Relaxed structures from a DFT study of Te on As's site at the As core of the 30° Shockley partial in GaAs (F-43m)

They can include metastable forms and reference structures, such as a clean host or a free molecule. Learned potentials proposed many of the starting structures, and made any amorphous part.

The defect in the dipole's cell (As287Ga288Te, net moment 1 μB), relaxed in r2SCAN:
576
Lattice="21.4436 -19.6645 0.9696 20.3312 19.6645 -0.8532 0 0 16.0337" pbc="T T T"
As 12.506 9.427 -0.359
Ga 28.725 10.232 -0.286
As 17.201 6.133 -0.183
As 24.154 6.123 -0.152
Ga 19.521 6.942 -0.151
Ga 26.46 6.938 -0.205
As 19.493 9.396 -0.163
As 26.43 9.39 -0.208
Ga 14.843 10.227 -0.232
Ga 21.81 10.208 -0.157
As 14.86 12.684 -0.204
As 21.916 2.852 -0.072
Ga 17.265 3.68 -0.118
Ga 24.22 3.671 -0.098
As 21.81 12.662 -0.12
Ga 17.192 13.492 -0.131
Ga 24.121 13.477 -0.148
As 24.148 15.932 -0.071
Ga 15.166 0.398 0.048
Ga 22.026 0.4 0.044
As 17.252 15.946 -0.045
Ga 19.582 16.776 -0.017
As 12.903 -0.438 0.096
Ga 26.859 -2.857 0.236
Ga 12.954 -2.898 0.275
As 29.294 -6.935 0.401
As 31.642 -3.585 0.395
Ga 10.728 -6.264 0.475
Ga 31.623 -6.065 0.495
As 10.72 -3.856 0.482
As 8.396 -6.999 0.599
Ga 6.117 -2.905 0.736
Ga 33.998 -2.806 0.862
As 6.198 -0.433 0.919
Ga 3.946 0.414 0.967
As 41.216 -0.424 1.102
Ga 38.928 0.412 1.161
As 4.194 2.876 1.22
As 34.159 -0.365 1.28
As 6.636 6.185 1.384
Ga 6.496 3.75 1.451
Ga 34.486 3.747 1.506
As 34.526 6.188 1.535
Ga 8.998 6.941 1.575
Ga 11.334 10.262 1.621
As 11.47 2.798 1.743
As 32.188 2.994 1.674
As 13.701 6.135 1.727
Ga 29.909 6.998 1.671
As 29.892 9.436 1.693
Ga 13.779 3.677 1.814
Ga 27.68 3.678 1.85
As 27.623 6.134 1.79
Ga 16.029 6.951 1.807
As 16.007 9.407 1.786
As 22.964 9.388 1.844
Ga 18.333 10.216 1.839
Ga 25.273 10.201 1.806
As 25.265 12.651 1.839
As 9.516 -0.608 1.945
As 18.436 2.856 1.91
As 25.383 2.855 1.91
Ga 20.748 3.67 1.919
As 20.683 6.123 1.862
Ga 22.995 6.935 1.853
As 18.343 12.672 1.876
Ga 20.663 13.488 1.894
As 23.219 -0.42 2.045
As 30.041 -0.409 1.953
Ga 25.519 0.403 2.008
As 20.71 15.944 1.979
Ga 23.027 16.774 1.96
As 16.269 -0.416 2.099
Ga 11.71 0.348 2.082
Ga 18.568 0.406 2.061
As 18.726 -16.789 2.209
Ga 21.035 -15.956 2.179
As 21.042 -3.685 2.187
Ga 16.397 -2.868 2.21
Ga 23.353 -2.87 2.19
As 21.102 -13.501 2.253
Ga 16.495 -12.667 2.312
Ga 23.418 -12.678 2.269
As 16.501 -10.218 2.333
As 23.447 -10.224 2.29
Ga 18.808 -9.403 2.29
Ga 25.77 -9.41 2.333
As 18.787 -6.952 2.27
As 25.766 -6.955 2.305
Ga 14.151 -6.15 2.346
Ga 21.098 -6.136 2.255
As 14.103 -3.696 2.291
As 28.051 -3.678 2.283
Ga 30.371 -2.82 2.32
Ga 28.092 -6.133 2.378
Ga 32.167 0.655 2.376
As 30.452 -10.25 2.486
Ga 11.876 -9.437 2.463
As 11.86 -6.997 2.49
As 32.794 -6.929 2.537
Ga 9.548 -2.967 2.46
Ga 7.237 -6.202 2.623
As 7.253 -3.764 2.69
Ga 35.137 -6.146 2.758
As 35.189 -3.69 2.844
Ga 37.545 -2.889 2.938
Ga 7.531 0.387 2.901
As 2.834 -0.423 2.974
Ga 0.548 0.418 3.033
As 37.785 -0.436 3.148
Ga 35.503 0.366 3.244
As 7.789 2.828 3.326
As 35.614 2.854 3.46
Ga 10.166 3.607 3.629
As 10.171 6.086 3.607
Ga 33.378 6.989 3.559
Ga 31.083 3.847 3.689
As 31.05 6.261 3.678
Ga 12.504 6.94 3.703
As 12.498 9.412 3.652
Ga 28.739 10.22 3.721
As 28.841 2.86 3.841
As 17.196 6.127 3.828
Ga 26.467 6.946 3.8
As 19.493 9.394 3.846
As 26.434 9.396 3.799
Ga 14.832 10.225 3.778
As 14.848 12.686 3.807
As 14.946 2.848 3.857
As 21.919 2.853 3.933
Ga 17.266 3.672 3.898
Ga 24.221 3.67 3.908
As 24.161 6.123 3.854
Ga 19.518 6.939 3.859
Ga 21.81 10.209 3.852
As 21.816 12.665 3.887
Ga 17.181 13.49 3.883
Ga 24.129 13.483 3.859
As 24.171 15.942 3.937
Ga 22.059 0.402 4.038
Ga 28.913 0.38 3.978
As 17.232 15.945 3.975
Ga 19.56 16.775 3.996
As 19.765 -0.418 4.056
As 26.628 -0.422 4.055
Ga 15.071 0.398 4.087
As 22.17 -16.783 4.18
Ga 17.573 -15.963 4.231
Ga 24.491 -15.948 4.204
As 17.575 -3.69 4.209
As 24.53 -3.691 4.217
Ga 19.875 -2.869 4.18
As 12.757 -0.44 4.185
As 17.637 -13.505 4.298
As 24.58 -13.493 4.273
Ga 19.945 -12.681 4.265
As 19.963 -10.226 4.29
Ga 15.347 -9.41 4.347
Ga 22.278 -9.407 4.29
As 15.326 -6.962 4.333
As 22.264 -6.954 4.268
Ga 17.628 -6.141 4.275
Ga 24.584 -6.143 4.294
Ga 12.94 -2.89 4.298
Ga 26.847 -2.865 4.252
Ga 26.906 -12.661 4.353
As 13.049 -10.241 4.434
As 26.947 -10.207 4.358
As 29.298 -6.928 4.409
As 31.658 -3.581 4.399
Ga 29.285 -9.399 4.464
Ga 10.683 -6.159 4.495
Ga 31.629 -6.062 4.502
As 10.647 -3.695 4.512
As 8.39 -7 4.608
Ga 6.157 -2.91 4.732
Ga 34.038 -2.844 4.854
As 6.337 -0.442 4.882
Ga 32.252 0.65 4.859
Ga 4.042 0.418 4.967
As 41.149 -0.424 5.128
Ga 38.861 0.414 5.202
As 4.234 2.877 5.215
As 34.374 -0.431 5.274
Ga 6.581 3.692 5.298
As 6.641 6.151 5.38
Ga 34.507 3.751 5.483
As 34.534 6.19 5.541
As 32.225 2.974 5.637
Ga 8.983 6.941 5.567
Ga 11.33 10.262 5.627
As 11.385 2.784 5.716
As 13.681 6.114 5.736
Ga 29.905 7.001 5.71
As 29.893 9.436 5.715
Ga 13.726 3.649 5.815
Ga 27.672 3.682 5.828
As 27.619 6.136 5.799
Ga 16.014 6.937 5.815
As 15.999 9.395 5.792
Ga 18.327 10.207 5.846
Ga 25.273 10.195 5.815
As 30.241 -0.35 5.948
As 18.448 2.856 5.918
As 25.377 2.854 5.918
Ga 20.756 3.671 5.928
As 20.686 6.123 5.869
Ga 22.998 6.934 5.858
As 22.963 9.386 5.851
As 25.259 12.644 5.851
As 18.341 12.663 5.88
Ga 20.661 13.484 5.899
Ga 18.604 0.406 6.04
Ga 25.484 0.401 6.045
As 20.709 15.94 5.978
Ga 23.023 16.776 5.956
As 16.318 -0.425 6.058
As 23.195 -0.423 6.069
As 18.707 -16.787 6.223
Ga 21.02 -15.953 6.193
As 21.04 -3.687 6.199
Ga 16.416 -2.877 6.207
Ga 23.35 -2.872 6.201
Ga 11.621 0.369 6.24
As 21.096 -13.498 6.263
Ga 16.501 -12.666 6.316
Ga 23.414 -12.671 6.276
As 16.503 -10.218 6.343
As 23.447 -10.217 6.299
Ga 18.809 -9.403 6.3
Ga 25.77 -9.396 6.349
As 18.788 -6.953 6.282
As 25.773 -6.94 6.316
Ga 14.165 -6.167 6.343
Ga 21.098 -6.138 6.266
As 14.126 -3.715 6.278
As 28.074 -3.656 6.288
Ga 30.4 -2.782 6.319
Ga 11.882 -9.455 6.444
As 11.874 -7.019 6.441
Ga 28.102 -6.116 6.385
As 30.45 -10.251 6.494
As 32.789 -6.929 6.547
Ga 7.232 -6.219 6.634
Ga 9.528 -3.02 6.617
As 7.227 -3.78 6.718
Ga 35.13 -6.145 6.778
As 35.172 -3.687 6.879
As 2.836 -0.42 6.935
Ga 37.522 -2.878 6.958
Ga 0.556 0.421 7.004
Ga 7.337 0.423 6.968
As 9.511 -0.623 7.241
As 37.698 -0.418 7.2
Ga 35.404 0.444 7.334
As 7.758 2.846 7.298
As 35.592 2.901 7.481
Ga 10.151 3.604 7.634
As 10.155 6.085 7.606
Ga 33.374 6.985 7.567
Ga 31.085 3.726 7.676
As 31.071 6.177 7.678
Ga 12.491 6.937 7.709
As 12.495 9.409 7.657
Ga 28.728 10.218 7.73
As 14.952 2.85 7.849
As 28.813 2.884 7.84
As 17.2 6.132 7.833
Ga 26.461 6.935 7.812
As 26.43 9.385 7.808
Ga 14.831 10.217 7.784
As 14.854 12.676 7.812
Ga 28.998 0.44 7.913
As 21.921 2.851 7.944
Ga 17.266 3.681 7.897
Ga 24.224 3.67 7.918
As 24.155 6.121 7.865
Ga 19.521 6.941 7.866
As 19.491 9.394 7.854
Ga 21.808 10.205 7.86
As 21.806 12.66 7.896
Ga 17.185 13.486 7.886
Ga 24.117 13.473 7.868
As 24.135 15.928 7.943
As 26.698 -0.409 8.033
As 17.243 15.941 7.972
Ga 19.572 16.774 7.999
As 12.97 -0.461 8.127
As 19.74 -0.418 8.075
Ga 15.217 0.409 8.059
Ga 22.036 0.399 8.059
As 22.179 -16.782 8.178
Ga 17.568 -15.957 8.247
Ga 24.506 -15.95 8.188
As 17.57 -3.69 8.222
As 24.539 -3.68 8.225
Ga 19.871 -2.869 8.191
As 17.634 -13.5 8.31
As 24.58 -13.495 8.273
Ga 19.943 -12.678 8.275
Ga 26.912 -12.683 8.342
As 19.965 -10.223 8.3
Ga 22.279 -9.404 8.299
As 15.32 -6.966 8.346
As 22.269 -6.95 8.278
Ga 17.623 -6.143 8.286
Ga 24.588 -6.133 8.302
Ga 12.991 -2.924 8.294
Ga 26.859 -2.856 8.253
As 13.035 -10.235 8.445
As 26.947 -10.221 8.361
Ga 15.34 -9.416 8.358
As 29.293 -6.93 8.419
As 31.641 -3.583 8.412
Ga 29.28 -9.401 8.468
Ga 10.736 -6.313 8.484
Ga 31.622 -6.063 8.512
As 10.76 -3.903 8.487
As 8.397 -7.014 8.612
Ga 6.101 -2.912 8.738
Ga 33.998 -2.805 8.879
As 6.13 -0.435 8.892
Ga 3.892 0.439 8.988
As 41.196 -0.426 9.119
Ga 38.914 0.413 9.179
As 4.21 2.884 9.222
As 34.16 -0.365 9.297
Ga 6.572 3.688 9.273
As 6.633 6.147 9.388
Ga 34.486 3.746 9.525
As 34.526 6.187 9.556
Ga 8.978 6.94 9.567
Ga 11.329 10.259 9.633
As 11.431 2.809 9.7
As 32.188 2.994 9.693
As 13.694 6.132 9.736
Ga 29.91 6.994 9.689
As 29.894 9.432 9.712
As 9.591 -0.632 9.782
Ga 13.752 3.675 9.813
As 27.624 6.133 9.808
Ga 16.024 6.947 9.822
As 16.003 9.403 9.802
Ga 25.275 10.199 9.821
As 18.444 2.857 9.921
As 25.384 2.855 9.928
Ga 20.754 3.672 9.934
Ga 27.681 3.678 9.867
As 20.686 6.124 9.878
Ga 22.997 6.936 9.869
As 22.965 9.388 9.86
Ga 18.329 10.213 9.856
As 25.266 12.65 9.853
As 18.339 12.668 9.892
Ga 20.659 13.484 9.911
As 30.04 -0.408 9.972
Ga 25.52 0.403 10.026
As 20.701 15.939 9.994
Ga 23.016 16.766 9.972
As 16.303 -0.419 10.107
As 23.221 -0.419 10.066
Ga 11.778 0.39 10.061
Ga 18.592 0.407 10.074
As 18.716 -16.788 10.226
Ga 21.023 -15.953 10.19
As 21.044 -3.684 10.207
Ga 16.417 -2.873 10.224
Ga 23.355 -2.869 10.209
As 21.098 -13.499 10.269
Ga 16.495 -12.669 10.33
Ga 23.415 -12.676 10.278
As 23.444 -10.222 10.307
Ga 18.808 -9.404 10.308
Ga 25.767 -9.403 10.349
As 18.789 -6.953 10.291
As 25.764 -6.95 10.323
Ga 21.099 -6.136 10.274
As 14.128 -3.712 10.308
As 28.05 -3.676 10.302
Ga 30.371 -2.819 10.338
As 16.501 -10.22 10.353
Ga 14.163 -6.165 10.36
Ga 28.09 -6.131 10.395
Ga 9.565 -3.024 10.422
Ga 32.167 0.655 10.395
As 30.448 -10.251 10.499
Ga 11.882 -9.454 10.477
As 11.874 -7.018 10.5
As 32.792 -6.931 10.552
Ga 7.241 -6.211 10.632
As 7.256 -3.769 10.682
Ga 35.135 -6.148 10.775
Ga 7.5 0.392 10.764
As 35.187 -3.691 10.861
Ga 37.543 -2.89 10.957
As 2.799 -0.43 10.981
Ga 0.522 0.419 11.048
As 37.782 -0.437 11.169
As 7.812 2.818 11.249
Ga 35.501 0.366 11.265
As 35.613 2.854 11.48
Ga 10.187 3.612 11.626
As 10.171 6.087 11.599
Ga 33.378 6.991 11.58
Ga 31.083 3.848 11.708
As 31.05 6.262 11.698
Ga 12.507 6.94 11.715
As 12.498 9.412 11.665
Ga 28.739 10.224 11.737
As 14.952 2.854 11.85
As 17.199 6.129 11.841
Ga 26.467 6.947 11.818
As 26.435 9.398 11.816
Ga 14.833 10.225 11.794
As 14.848 12.686 11.823
As 28.841 2.861 11.86
Ga 17.27 3.675 11.905
Ga 24.222 3.671 11.926
As 24.162 6.124 11.872
Ga 19.52 6.94 11.874
As 19.494 9.394 11.861
Ga 21.811 10.208 11.868
As 21.815 12.663 11.902
Ga 17.181 13.49 11.9
Ga 24.129 13.477 11.875
As 24.169 15.934 11.944
Ga 28.912 0.381 11.997
As 21.92 2.854 11.95
As 17.233 15.945 11.993
Ga 19.561 16.774 12.015
As 12.796 -0.441 12.143
As 19.765 -0.416 12.08
As 26.627 -0.421 12.074
Ga 15.098 0.406 12.077
Ga 22.06 0.403 12.059
As 22.16 -16.784 12.186
Ga 24.479 -15.947 12.184
As 17.576 -3.689 12.232
As 24.53 -3.69 12.237
Ga 19.877 -2.867 12.2
Ga 17.572 -15.963 12.251
As 17.636 -13.505 12.317
As 24.575 -13.493 12.284
Ga 19.943 -12.681 12.282
Ga 26.903 -12.668 12.338
As 19.962 -10.225 12.31
Ga 22.277 -9.407 12.307
As 22.264 -6.954 12.288
Ga 17.629 -6.14 12.295
Ga 24.583 -6.141 12.313
Ga 12.95 -2.895 12.297
Ga 26.847 -2.865 12.27
As 26.946 -10.212 12.366
Ga 15.347 -9.41 12.368
As 15.327 -6.962 12.357
As 29.297 -6.931 12.426
As 31.657 -3.582 12.417
As 13.049 -10.239 12.458
Ga 29.284 -9.403 12.476
Ga 10.689 -6.166 12.489
Ga 31.628 -6.064 12.517
As 10.659 -3.704 12.488
As 8.392 -6.995 12.623
Ga 6.158 -2.935 12.729
As 6.343 -0.466 12.787
Ga 34.037 -2.844 12.872
Ga 4.042 0.398 12.942
Ga 32.252 0.65 12.878
Ga 6.489 3.72 13.111
As 41.148 -0.425 13.153
Ga 38.861 0.414 13.224
As 4.193 2.861 13.208
As 34.374 -0.432 13.294
As 6.64 6.155 13.375
Ga 34.508 3.752 13.503
As 34.534 6.192 13.562
Ga 8.997 6.931 13.564
Ga 11.332 10.26 13.641
As 11.439 2.802 13.696
As 32.226 2.974 13.656
As 13.695 6.126 13.749
Ga 29.904 7.008 13.728
As 29.891 9.444 13.733
Ga 13.767 3.664 13.821
Ga 27.671 3.684 13.845
As 27.619 6.139 13.816
Ga 16.025 6.946 13.83
As 16.006 9.403 13.807
Ga 25.274 10.199 13.832
As 18.443 2.858 13.932
As 25.376 2.856 13.936
Ga 20.753 3.671 13.944
As 20.686 6.124 13.885
Ga 22.998 6.936 13.875
As 22.964 9.388 13.868
Ga 18.333 10.212 13.863
As 25.264 12.649 13.867
As 18.346 12.667 13.897
Ga 20.667 13.486 13.915
As 30.241 -0.351 13.966
As 20.719 15.943 13.994
Ga 23.038 16.773 13.973
As 16.297 -0.417 14.079
As 23.193 -0.422 14.091
Ga 11.615 0.371 14.139
Ga 18.589 0.407 14.059
Ga 25.482 0.403 14.064
As 18.711 -16.787 14.241
Ga 21.025 -15.954 14.209
As 21.038 -3.685 14.22
Ga 16.403 -2.87 14.222
Ga 23.348 -2.871 14.22
As 21.096 -13.499 14.28
Ga 16.501 -12.664 14.336
Ga 23.412 -12.672 14.286
As 23.447 -10.218 14.315
Ga 18.808 -9.402 14.319
As 18.786 -6.951 14.303
As 25.774 -6.946 14.332
Ga 21.096 -6.137 14.286
As 14.111 -3.702 14.3
As 28.074 -3.659 14.306
Ga 30.399 -2.783 14.336
As 16.502 -10.216 14.364
Ga 25.772 -9.402 14.361
Ga 14.156 -6.154 14.36
Ga 28.103 -6.119 14.402
As 30.451 -10.258 14.509
Ga 11.877 -9.437 14.463
As 11.862 -6.997 14.462
As 32.789 -6.93 14.563
Ga 9.546 -2.99 14.579
Ga 7.235 -6.202 14.652
As 7.24 -3.761 14.728
Ga 35.131 -6.145 14.794
As 35.173 -3.688 14.896
As 2.869 -0.421 14.942
Ga 7.373 0.177 14.908
Ga 37.524 -2.878 14.977
Ga 0.579 0.417 15.017
As 9.607 -0.624 15.069
As 37.701 -0.419 15.222
Te 7.794 2.836 15.315
Ga 35.406 0.444 15.353
As 35.597 2.901 15.499
As 10.183 6.123 15.628
Ga 33.371 6.994 15.584
Ga 10.411 3.677 15.695
Ga 31.084 3.729 15.692
As 31.07 6.181 15.695
Ga 12.524 6.962 15.728
Ga 28.998 0.441 15.929
As 14.953 2.849 15.87
As 28.813 2.885 15.857
As 26.699 -0.41 16.049
As 19.725 -0.415 16.095
As 22.189 -16.785 16.194
Ga 24.511 -15.944 16.21
As 17.557 -3.683 16.241
As 24.54 -3.683 16.242
Ga 19.861 -2.867 16.209
Ga 17.574 -15.958 16.266
As 17.636 -13.5 16.327
As 24.578 -13.494 16.288
Ga 19.945 -12.679 16.294
As 19.966 -10.224 16.318
Ga 22.28 -9.405 16.317
As 22.27 -6.952 16.295
Ga 17.615 -6.136 16.304
Ga 24.589 -6.136 16.318
Ga 26.906 -12.692 16.352
As 26.951 -10.229 16.375
Ga 15.335 -9.407 16.376
As 15.31 -6.956 16.365
As 13.029 -10.223 16.463
Ga 29.284 -9.408 16.485
